Relaxed surfaces of IrGaSi6 (R-3m)

Miller indices refer to the conventional cell with roughly a = 3.9 Å, c = 133.8 Å. A slab's termination, or an adsorbate's site, needn't be the most stable one. Unless it was free, the lattice is the bulk crystal's, which may come from another functional.

A (0001) slab (4 Ga, 4 Ir and 24 Si atoms), relaxed in r2SCAN with the first 24 atoms held:
32
Lattice="3.9047 0 0 -1.9523 3.3816 0 0 0 57.5976" pbc="T T F"
Ir 0 2.254 11.705
Si 0 0 12.607
Si 0 2.254 14.126
Ir 0 0 15.028
Ga 1.952 1.127 16.221
Si 0 0 17.661
Ir 1.952 1.127 18.782
Ga 0 2.254 19.573
Si 1.952 1.127 21.292
Si 0 0 22.195
Si 0 0 24.544
Si 0 2.254 25.309
Si 0 2.254 27.669
Si 1.952 1.127 28.435
Si 1.952 1.127 30.794
Si 0 0 31.56
Si 0 0 33.919
Si 0 2.254 34.685
Si 0 2.254 37.044
Si 1.952 1.127 37.81
Si 1.952 1.127 40.169
Si 0 0 40.935
Si 0 0 43.294
Si 0 2.254 44.06
Ga 0 0 6.905
Ir 1.952 1.127 8.042
Si 0 2.254 9.024
Ga 1.952 1.127 10.515
Si 0 2.254 46.426
Si 1.952 1.127 47.178
Si 1.952 1.127 49.562
Si 0 0 50.146

A (0001) slab (4 Ga, 4 Ir and 24 Si atoms), relaxed in r2SCAN with the first 24 atoms held:
32
Lattice="3.9047 0 0 -1.9523 3.3816 0 0 0 57.8762" pbc="T T F"
Ir 0 2.254 11.676
Ga 0 0 12.869
Si 0 2.254 14.309
Ir 0 0 15.43
Ga 1.952 1.127 16.221
Si 0 0 17.939
Si 0 2.254 18.843
Si 0 2.254 21.192
Si 1.952 1.127 21.957
Si 1.952 1.127 24.317
Si 0 0 25.082
Si 0 0 27.442
Si 0 2.254 28.208
Si 0 2.254 30.567
Si 1.952 1.127 31.333
Si 1.952 1.127 33.692
Si 0 0 34.458
Si 0 0 36.817
Si 0 2.254 37.583
Si 0 2.254 39.942
Si 1.952 1.127 40.708
Si 1.952 1.127 43.068
Si 0 0 43.833
Si 0 0 46.182
Ga 0 0 7.242
Ir 1.952 1.127 8.391
Si 0 2.254 9.268
Si 1.952 1.127 10.79
Si 0 2.254 47.066
Ga 1.952 1.127 48.705
Ir 0 2.254 49.583
Si 0 0 50.341

A (0001) slab (12 Ga, 12 Ir and 72 Si atoms), relaxed in r2SCAN with the first 72 atoms held:
96
Lattice="6.7631 0 0 3.3816 5.857 0 0 0 57.5976" pbc="T T F"
Ir 2.254 0 11.705
Ir 5.636 1.952 11.705
Ir 2.254 3.905 11.705
Si 0 0 12.607
Si 3.382 1.952 12.607
Si 6.763 3.905 12.607
Si 2.254 0 14.126
Si 5.636 1.952 14.126
Si 2.254 3.905 14.126
Ir 0 0 15.028
Ir 3.382 1.952 15.028
Ir 6.763 3.905 15.028
Ga 4.509 0 16.221
Ga 1.127 1.952 16.221
Ga 4.509 3.905 16.221
Si 0 0 17.661
Si 3.382 1.952 17.661
Si 6.763 3.905 17.661
Ir 4.509 0 18.782
Ir 1.127 1.952 18.782
Ir 4.509 3.905 18.782
Ga 2.254 0 19.573
Ga 5.636 1.952 19.573
Ga 2.254 3.905 19.573
Si 4.509 0 21.292
Si 1.127 1.952 21.292
Si 4.509 3.905 21.292
Si 0 0 22.195
Si 3.382 1.952 22.195
Si 6.763 3.905 22.195
Si 0 0 24.544
Si 3.382 1.952 24.544
Si 6.763 3.905 24.544
Si 2.254 0 25.309
Si 5.636 1.952 25.309
Si 2.254 3.905 25.309
Si 2.254 0 27.669
Si 5.636 1.952 27.669
Si 2.254 3.905 27.669
Si 4.509 0 28.435
Si 1.127 1.952 28.435
Si 4.509 3.905 28.435
Si 4.509 0 30.794
Si 1.127 1.952 30.794
Si 4.509 3.905 30.794
Si 0 0 31.56
Si 3.382 1.952 31.56
Si 6.763 3.905 31.56
Si 0 0 33.919
Si 3.382 1.952 33.919
Si 6.763 3.905 33.919
Si 2.254 0 34.685
Si 5.636 1.952 34.685
Si 2.254 3.905 34.685
Si 2.254 0 37.044
Si 5.636 1.952 37.044
Si 2.254 3.905 37.044
Si 4.509 0 37.81
Si 1.127 1.952 37.81
Si 4.509 3.905 37.81
Si 4.509 0 40.169
Si 1.127 1.952 40.169
Si 4.509 3.905 40.169
Si 0 0 40.935
Si 3.382 1.952 40.935
Si 6.763 3.905 40.935
Si 0 0 43.294
Si 3.382 1.952 43.294
Si 6.763 3.905 43.294
Si 2.254 0 44.06
Si 5.636 1.952 44.06
Si 2.254 3.905 44.06
Ga 0 0 6.907
Ga 3.382 1.952 6.909
Ga 6.763 3.905 6.907
Ir 4.509 -0.001 8.042
Ir 1.127 1.952 8.042
Ir 4.509 3.905 8.042
Si 2.255 0 9.021
Si 5.635 1.952 9.021
Si 2.255 3.904 9.021
Ga 4.509 0 10.513
Ga 1.127 1.952 10.513
Ga 4.509 3.905 10.513
Si 5.639 1.952 46.421
Si 9.016 3.907 46.421
Si 5.634 5.854 46.421
Si 7.888 1.952 47.185
Si 4.51 3.907 47.185
Si 7.892 5.855 47.185
Si 4.444 0.112 49.582
Si 1.256 1.952 49.582
Si 4.444 3.793 49.582
Si 0 0 49.866
Si 6.763 3.905 49.866
Si 3.382 1.952 50.685
